Relaxed surfaces of Pt2Te (P63/mmc)

Miller indices refer to the conventional cell with roughly a = 4.0 Å, c = 8.8 Å. A slab's termination, or an adsorbate's site, needn't be the most stable one. Unless it was free, the lattice is the bulk crystal's, which may come from another functional.

A (10-12) slab with Te3 beyond the crystal's formula (18 Pt and 12 Te atoms), relaxed in r2SCAN:
30
Lattice="3.9105 0 0 0 11.1569 0 0 0 30.4067" pbc="T T F"
Te 0 6.82 8.046
Te 1.955 3.257 9.791
Pt 1.955 6.929 9.76
Pt 0 4.943 9.862
Te 0 10.149 9.883
Pt 1.955 0.701 10.779
Pt 1.955 9.301 11.537
Te 1.955 6.821 12.43
Pt 1.955 3.082 12.464
Te 0 1.326 12.621
Pt 0 4.914 12.55
Pt 0 9.787 13.395
Pt 0 7.246 14.283
Pt 0 0.945 15.226
Pt 1.955 2.865 15.181
Te 0 4.755 15.227
Te 1.955 10.212 15.179
Pt 1.955 7.721 16.124
Pt 1.955 5.18 17.012
Te 1.955 2.485 17.786
Pt 0 0.728 17.943
Pt 1.955 10.053 17.856
Te 0 8.146 17.977
Pt 0 5.666 18.869
Pt 0 3.11 19.627
Te 1.955 4.818 20.524
Pt 1.955 10.024 20.544
Te 0 0.553 20.616
Pt 0 8.038 20.646
Te 1.955 8.147 22.361

A (10-12) slab with Te3 beyond the crystal's formula (30 Pt and 18 Te atoms), relaxed in r2SCAN:
48
Lattice="3.9105 0 0 0 22.3138 0 0 0 25.0325" pbc="T T F"
Te 0 8.576 7.049
Te 1.955 3.19 7.078
Pt 0 4.863 7.195
Pt 1.955 6.673 7.252
Te 0 21.133 7.271
Pt 1.955 0.576 8.1
Pt 1.955 9.093 8.856
Pt 1.955 20.364 8.972
Pt 1.955 2.964 9.779
Te 1.955 6.693 9.841
Te 0 12.519 9.811
Te 1.955 17.877 9.802
Te 0 1.204 9.909
Pt 0 4.812 9.859
Pt 1.955 14.191 9.952
Pt 0 15.987 10.056
Pt 0 9.849 10.526
Pt 0 20.87 10.8
Pt 0 7.288 11.573
Pt 0 18.333 11.668
Te 1.955 10.249 12.328
Pt 0 12.147 12.407
Pt 0 0.961 12.539
Pt 1.955 2.849 12.493
Te 0 4.731 12.469
Pt 1.955 13.977 12.626
Te 1.955 21.393 12.563
Te 0 15.875 12.704
Pt 1.955 7.791 13.364
Pt 1.955 18.836 13.459
Pt 1.955 5.254 14.233
Pt 1.955 16.276 14.506
Pt 1.955 10.137 14.977
Te 1.955 2.607 15.124
Pt 0 11.933 15.08
Te 0 8.247 15.231
Te 1.955 13.605 15.221
Te 0 19.431 15.192
Pt 1.955 21.312 15.174
Pt 0 0.846 15.254
Pt 0 5.76 16.061
Pt 0 17.031 16.177
Pt 0 3.235 16.932
Te 1.955 4.991 17.761
Pt 0 19.451 17.78
Pt 1.955 21.261 17.837
Te 0 0.621 17.955
Te 1.955 17.549 17.984

A (10-12) slab with Te7 beyond the crystal's formula (30 Pt and 22 Te atoms), relaxed in r2SCAN:
52
Lattice="3.9105 0 0 0 22.3138 0 0 0 27.7156" pbc="T T F"
Te 1.955 12.364 7.424
Te 0 6.512 7.792
Te 0 18.083 8.02
Pt 0 11.544 8.856
Pt 1.955 6.906 9.583
Te 1.955 3.189 9.791
Pt 0 4.899 9.795
Te 0 9.154 9.849
Pt 1.955 18.213 9.751
Te 1.955 14.598 9.864
Pt 0 16.254 9.884
Te 0 21.207 10.013
Pt 1.955 11.907 10.699
Pt 1.955 0.666 10.831
Pt 1.955 9.315 11.591
Pt 1.955 20.458 11.704
Te 1.955 6.769 12.325
Te 1.955 17.934 12.421
Pt 1.955 3.044 12.482
Pt 0 4.899 12.459
Te 0 12.316 12.489
Pt 1.955 14.163 12.5
Pt 0 16.034 12.577
Te 0 1.28 12.661
Pt 0 9.8 13.428
Pt 0 20.945 13.558
Pt 0 7.235 14.158
Pt 0 18.381 14.287
Te 0 4.586 15.055
Pt 0 12.147 15.138
Pt 1.955 2.822 15.233
Pt 1.955 14.017 15.216
Te 0 15.865 15.226
Pt 0 0.967 15.256
Te 1.955 10.247 15.294
Te 1.955 21.412 15.391
Pt 1.955 7.723 16.012
Pt 1.955 18.865 16.124
Pt 1.955 5.2 16.885
Pt 1.955 16.273 17.017
Te 0 6.974 17.702
Pt 0 11.926 17.832
Pt 0 0.968 17.92
Te 1.955 2.677 17.925
Te 1.955 13.582 17.851
Te 0 19.027 17.867
Pt 1.955 9.967 17.964
Pt 1.955 21.274 18.132
Pt 0 16.636 18.86
Te 0 10.097 19.695
Te 0 21.668 19.923
Te 1.955 15.816 20.291

A (10-12) slab with Te6 beyond the crystal's formula (36 Pt and 24 Te atoms), relaxed in r2SCAN:
60
Lattice="7.821 0 0 0 11.1569 0 0 0 27.7156" pbc="T T F"
Te 4.41 5.136 7.144
Te 7.321 5.136 7.144
Te 5.866 0.902 7.245
Te 1.955 0.988 7.23
Pt 3.949 2.687 8.055
Pt 7.783 2.687 8.055
Pt 0.016 0.194 8.936
Pt 3.895 0.194 8.936
Pt 3.94 5.149 9.735
Pt 7.791 5.149 9.735
Te 0.012 8.862 9.725
Te 3.899 8.862 9.725
Te 1.955 3.409 9.841
Pt 1.955 6.967 9.848
Pt 5.866 6.998 9.85
Te 5.866 3.321 9.986
Pt 1.955 0.688 10.751
Pt 5.866 0.669 10.753
Pt 1.955 9.275 11.576
Pt 5.866 9.265 11.581
Te 3.911 1.165 12.522
Te 7.82 1.165 12.522
Pt 1.955 3.043 12.459
Pt 0.012 4.932 12.464
Pt 3.898 4.932 12.464
Te 1.955 6.799 12.523
Te 5.866 6.788 12.527
Pt 5.866 3.054 12.57
Pt 3.914 9.784 13.39
Pt 7.818 9.784 13.39
Pt 0.003 7.24 14.325
Pt 3.907 7.24 14.325
Pt 1.955 2.813 15.145
Te 0.001 4.702 15.193
Te 3.91 4.702 15.193
Te 1.955 10.235 15.189
Te 5.866 10.225 15.192
Pt 3.923 0.934 15.251
Pt 7.809 0.934 15.251
Pt 5.866 2.824 15.256
Pt 5.866 7.748 16.14
Pt 1.955 7.758 16.134
Pt 1.955 5.197 16.963
Pt 5.866 5.179 16.965
Te 1.955 2.546 17.73
Te 5.866 2.457 17.875
Pt 1.955 10.025 17.865
Pt 5.866 10.057 17.868
Pt 0.03 0.717 17.981
Pt 3.881 0.717 17.981
Te 3.922 8.161 17.99
Te 7.809 8.161 17.99
Pt 3.926 5.672 18.78
Pt 7.805 5.672 18.78
Pt 0.038 3.179 19.66
Pt 3.872 3.179 19.66
Te 5.866 4.878 20.485
Te 1.955 4.965 20.471
Te 0.5 0.73 20.571
Te 3.411 0.73 20.571

A (10-12) slab with Te2 beyond the crystal's formula (16 Pt and 10 Te atoms), relaxed in r2SCAN:
26
Lattice="3.9105 0 0 0 11.1569 0 0 0 25.0325" pbc="T T F"
Te 1.955 3.542 7.212
Te 0 8.858 7.18
Pt 0 5.174 7.275
Pt 1.955 6.924 7.305
Pt 1.955 9.213 9.01
Te 0 1.186 9.779
Pt 1.955 2.912 9.832
Pt 0 4.798 9.914
Te 1.955 6.749 9.903
Pt 0 9.802 10.741
Pt 0 7.241 11.626
Pt 0 1.005 12.453
Te 0 4.626 12.49
Te 1.955 10.341 12.543
Pt 1.955 2.806 12.58
Pt 1.955 7.726 13.407
Pt 1.955 5.166 14.291
Te 0 8.219 15.129
Pt 1.955 10.17 15.118
Pt 0 0.899 15.201
Te 1.955 2.625 15.253
Pt 0 5.754 16.023
Pt 0 8.043 17.727
Te 0 0.268 17.821
Pt 1.955 9.793 17.758
Te 1.955 6.109 17.853

A (10-12) slab with Te5 beyond the crystal's formula (30 Pt and 20 Te atoms), relaxed in r2SCAN:
50
Lattice="3.9105 0 0 0 22.3138 0 0 0 27.7156" pbc="T T F"
Te 1.955 0.705 7.646
Te 0 6.843 7.952
Pt 0 22.276 9.063
Pt 1.955 7.024 9.671
Te 1.955 14.462 9.737
Pt 0 5.046 9.843
Te 0 10.195 9.752
Te 1.955 3.39 9.874
Pt 0 16.129 9.942
Te 0 19.78 9.87
Pt 1.955 17.946 10.067
Pt 1.955 11.883 10.682
Pt 1.955 0.652 10.793
Pt 1.955 9.317 11.4
Pt 1.955 20.402 11.714
Te 1.955 6.819 12.343
Te 0 1.121 12.532
Pt 1.955 2.994 12.498
Pt 0 4.87 12.529
Pt 1.955 14.214 12.479
Te 0 12.468 12.579
Pt 0 16.068 12.588
Te 1.955 17.978 12.69
Pt 0 9.779 13.253
Pt 0 20.936 13.534
Pt 0 7.244 14.182
Pt 0 18.401 14.463
Te 1.955 10.203 15.026
Pt 0 12.113 15.128
Te 0 15.712 15.137
Pt 0 0.996 15.187
Pt 1.955 2.872 15.218
Te 0 4.745 15.183
Pt 1.955 13.966 15.237
Te 1.955 21.362 15.373
Pt 1.955 7.779 16.001
Pt 1.955 18.863 16.315
Pt 1.955 5.214 16.923
Pt 1.955 16.297 17.033
Pt 1.955 10.234 17.649
Te 1.955 2.476 17.842
Te 0 8.4 17.845
Pt 0 12.051 17.774
Pt 0 0.821 17.873
Te 1.955 13.718 17.978
Te 0 17.985 17.963
Pt 1.955 21.156 18.045
Pt 0 5.904 18.652
Te 0 21.337 19.764
Te 1.955 5.162 20.07

A (10-12) slab with Te5 beyond the crystal's formula (30 Pt and 20 Te atoms), relaxed in r2SCAN:
50
Lattice="7.821 0 0 0 11.1569 0 0 0 25.0325" pbc="T T F"
Te 2.224 2.965 6.882
Te 5.59 2.959 6.862
Te 3.905 9.982 7.243
Te 0.001 10.085 7.221
Pt 7.812 3.553 7.784
Pt 2.02 0.599 8.047
Pt 5.797 0.6 8.042
Pt 1.935 9.27 8.921
Pt 5.884 9.279 8.926
Pt 1.982 3.088 9.682
Pt 5.84 3.085 9.694
Te 1.971 6.803 9.755
Te 5.849 6.815 9.763
Pt 3.912 4.929 9.858
Pt 0.001 4.99 9.907
Te 0 1.289 9.956
Te 3.91 1.323 9.968
Pt 3.911 9.758 10.732
Pt 7.819 9.783 10.748
Pt 0.004 7.221 11.598
Pt 3.905 7.22 11.622
Pt 1.954 2.857 12.442
Pt 5.867 2.863 12.438
Te 3.918 4.747 12.523
Te 1.962 10.221 12.468
Te 5.858 10.22 12.509
Pt 3.909 0.947 12.595
Pt 0.001 0.953 12.59
Te 7.814 4.747 12.564
Pt 1.951 7.746 13.434
Pt 5.871 7.747 13.41
Pt 1.957 5.184 14.284
Pt 5.866 5.21 14.3
Te 1.956 2.521 15.076
Te 5.866 2.488 15.065
Pt 1.954 9.977 15.125
Pt 5.864 10.039 15.175
Pt 3.936 0.726 15.339
Te 3.927 8.152 15.27
Te 7.805 8.164 15.278
Pt 7.794 0.723 15.35
Pt 0.02 5.698 16.112
Pt 3.893 5.688 16.106
Pt 3.979 3.21 16.99
Pt 7.756 3.211 16.986
Pt 1.964 0.258 17.248
Te 1.954 4.882 17.812
Te 5.871 4.985 17.789
Te 7.552 0.845 18.15
Te 4.186 0.851 18.171

A (10-12) slab with Te7 beyond the crystal's formula (26 Pt and 20 Te atoms), relaxed in r2SCAN:
46
Lattice="7.821 0 0 0 11.1569 0 0 0 25.0245" pbc="T T F"
Te 7.697 5.125 7.187
Te 1.859 0.804 7.27
Te 5.952 0.8 7.299
Te 4.014 6.588 7.825
Pt 7.806 2.631 7.952
Pt 3.903 0.589 8.901
Pt 0.004 0.128 8.971
Pt 2.118 7.028 9.723
Te 0.039 8.788 9.698
Te 1.983 3.334 9.831
Pt 3.952 5.019 9.843
Pt 0.053 5.132 9.8
Pt 5.827 7.008 9.762
Te 5.909 3.332 9.891
Te 3.889 9.295 9.878
Pt 1.947 0.695 10.792
Pt 5.877 0.717 10.786
Pt 1.92 9.279 11.615
Pt 5.904 9.299 11.581
Te 1.955 6.706 12.394
Te 5.866 6.775 12.438
Pt 5.892 3.031 12.535
Pt 1.932 3.053 12.469
Pt 7.795 4.892 12.489
Te -0.001 1.148 12.586
Te 3.911 1.216 12.63
Pt 3.934 4.869 12.556
Pt 3.946 9.8 13.409
Pt 7.783 9.78 13.443
Pt 3.919 7.227 14.232
Pt 7.81 7.206 14.239
Te 7.778 4.59 15.133
Te 1.977 9.784 15.146
Pt 5.812 2.79 15.225
Pt 1.914 2.903 15.182
Te 3.883 4.588 15.193
Pt 0.039 0.914 15.263
Pt 3.747 0.894 15.302
Te 5.826 10.291 15.326
Pt 1.962 7.333 16.124
Pt 5.862 7.794 16.054
Pt 5.881 5.291 17.072
Te 1.852 1.334 17.2
Te 7.735 7.122 17.725
Te 5.99 2.798 17.838
Te 4.007 7.118 17.754

A (10-12) slab with Te2 beyond the crystal's formula (32 Pt and 18 Te atoms), relaxed in r2SCAN:
50
Lattice="7.821 0 0 3.9105 11.1569 0 0 0 27.7156" pbc="T T F"
Te 3.91 4.418 7.943
Te 7.821 2.639 8.973
Pt 3.91 9.422 9.475
Te 3.91 1.241 9.741
Pt 1.967 4.164 9.707
Pt 5.854 4.164 9.707
Pt 7.821 5.994 9.728
Te 5.936 7.792 9.802
Te 9.706 7.792 9.802
Pt 3.91 6.13 9.853
Pt 6.342 10.393 10.514
Pt 9.3 10.393 10.514
Pt 7.821 0.629 10.617
Pt 2.152 1.798 11.62
Pt 5.669 1.798 11.62
Te 1.997 4.272 12.41
Te 5.824 4.272 12.41
Pt 7.821 6.216 12.408
Pt 3.91 6.228 12.525
Pt 5.868 8.101 12.475
Pt 9.774 8.101 12.475
Te 3.91 9.826 12.581
Te 7.821 9.831 12.747
Pt 7.821 1.398 13.385
Pt 3.91 1.312 13.572
Pt 7.821 3.979 14.144
Pt 3.91 3.893 14.33
Te 7.821 6.616 14.968
Te 3.91 6.621 15.134
Pt 5.868 8.346 15.241
Pt 9.774 8.346 15.241
Pt 3.91 10.219 15.191
Te 1.914 1.018 15.305
Te 5.907 1.018 15.305
Pt 7.821 10.231 15.308
Pt 1.758 3.492 16.095
Pt 6.063 3.492 16.095
Pt 3.91 4.662 17.098
Pt 6.342 6.055 17.202
Pt 9.3 6.055 17.202
Te 5.936 8.656 17.913
Te 9.706 8.656 17.913
Pt 3.91 10.318 17.863
Pt 1.943 1.126 18.009
Pt 5.878 1.126 18.009
Te 7.821 4.05 17.974
Pt 7.821 10.454 17.987
Pt 3.91 7.026 18.24
Te 3.91 2.652 18.743
Te 7.821 0.872 19.772

A (10-12) slab with Te3 beyond the crystal's formula (34 Pt and 20 Te atoms), relaxed in r2SCAN:
54
Lattice="3.9105 0 0 0 22.3138 0 0 0 25.0325" pbc="T T F"
Te 1.955 2.086 6.583
Te 0 19.483 6.8
Te 1.955 14.227 7.034
Pt 0 15.878 7.1
Pt 1.955 17.676 7.162
Te 0 9.949 7.266
Pt 0 3.228 7.827
Pt 1.955 11.708 8.069
Pt 1.955 0.371 8.591
Pt 1.955 20.13 8.58
Pt 1.955 9.234 9
Pt 1.955 3.252 9.791
Pt 1.955 14.087 9.757
Pt 0 15.928 9.789
Te 1.955 17.814 9.786
Pt 0 5.049 9.886
Te 1.955 6.816 9.851
Te 0 12.337 9.914
Te 0 1.481 9.986
Pt 0 20.967 10.316
Pt 0 9.702 10.849
Pt 0 18.427 11.514
Pt 0 7.159 11.735
Te 1.955 21.349 12.203
Te 0 15.884 12.404
Pt 0 0.936 12.521
Pt 1.955 2.874 12.511
Pt 1.955 14.005 12.481
Te 1.955 10.24 12.628
Pt 0 12.119 12.552
Te 0 4.775 12.83
Pt 1.955 18.965 13.297
Pt 1.955 7.697 13.518
Pt 1.955 16.422 14.183
Pt 1.955 5.157 14.717
Te 1.955 2.329 15.047
Te 1.955 13.787 15.118
Pt 1.955 21.075 15.147
Pt 0 0.558 15.241
Te 0 8.31 15.246
Pt 1.955 10.196 15.244
Te 0 19.308 15.181
Pt 0 12.037 15.276
Pt 0 16.89 16.033
Pt 0 3.439 16.441
Pt 0 5.994 16.452
Pt 0 14.416 16.964
Pt 1.955 0.583 17.206
Te 1.955 16.175 17.766
Pt 0 8.449 17.871
Pt 1.955 10.246 17.933
Te 0 11.897 17.998
Te 1.955 6.642 18.232
Te 0 1.725 18.449

A (10-12) slab with Te4 beyond the crystal's formula (16 Pt and 12 Te atoms), relaxed in r2SCAN:
28
Lattice="3.9105 0 0 0 11.1569 0 0 0 27.7156" pbc="T T F"
Te 1.955 1.224 7.443
Te 0 6.644 7.805
Pt 0 0.399 8.873
Pt 1.955 7.085 9.623
Pt 0 5.082 9.843
Te 1.955 3.412 9.875
Te 0 9.187 9.916
Pt 1.955 0.745 10.734
Pt 1.955 9.319 11.674
Te 1.955 6.752 12.377
Te 0 1.165 12.525
Pt 1.955 3.009 12.504
Pt 0 4.879 12.533
Pt 0 9.798 13.502
Pt 0 7.225 14.214
Pt 0 0.987 15.183
Pt 1.955 2.858 15.211
Te 0 4.701 15.191
Te 1.955 10.271 15.339
Pt 1.955 7.704 16.041
Pt 1.955 5.122 16.981
Te 1.955 2.454 17.841
Te 0 7.836 17.799
Pt 0 0.784 17.873
Pt 1.955 9.938 18.093
Pt 0 5.468 18.842
Te 0 10.379 19.91
Te 1.955 4.642 20.272

A (10-12) slab with Te10 beyond the crystal's formula (28 Pt and 24 Te atoms), relaxed in r2SCAN:
52
Lattice="7.821 0 0 0 11.1569 0 0 0 30.4067" pbc="T T F"
Te 1.864 2.305 9.105
Te 3.935 5.183 9.6
Te 5.892 0.955 9.855
Te 5.984 7.097 9.887
Te 1.971 10.812 9.938
Te 1.032 6.144 10.187
Pt 4.001 2.748 10.695
Pt 7.77 2.705 10.867
Pt 7.811 0.14 11.578
Pt 3.961 0.193 11.555
Pt 0.045 5.103 12.449
Pt 3.901 5.132 12.387
Pt 1.966 7.05 12.448
Pt 5.879 6.982 12.467
Te 3.928 8.926 12.531
Te 5.876 3.349 12.578
Te 7.809 8.978 12.64
Te 1.985 3.25 12.651
Pt 1.986 0.633 13.415
Pt 5.863 0.705 13.398
Pt 1.986 9.25 14.314
Pt 5.841 9.311 14.323
Pt 3.922 4.881 15.103
Te 0.029 1.182 15.246
Te 3.889 1.205 15.229
Pt 5.88 3.016 15.228
Pt 7.807 4.906 15.178
Te 1.977 6.717 15.178
Te 5.837 6.74 15.161
Pt 1.944 3.041 15.304
Pt 0.025 9.768 16.083
Pt 3.88 9.829 16.093
Pt 0.002 7.218 17.009
Pt 3.88 7.29 16.992
Te 7.811 4.573 17.829
Te 3.881 4.672 17.756
Te 5.877 10.101 17.766
Pt 7.808 0.94 17.939
Te 1.938 10.153 17.876
Pt 3.9 0.872 17.958
Pt 1.965 2.79 18.02
Pt 5.82 2.819 17.958
Pt 5.876 7.782 18.828
Pt 1.905 7.73 18.852
Pt 5.917 5.217 19.539
Pt 1.865 5.174 19.712
Te 4.834 1.778 20.22
Te 7.702 0.825 20.52
Te 3.895 8.267 20.468
Te 7.794 6.967 20.551
Te 1.931 2.739 20.807
Te 4.002 5.617 21.302
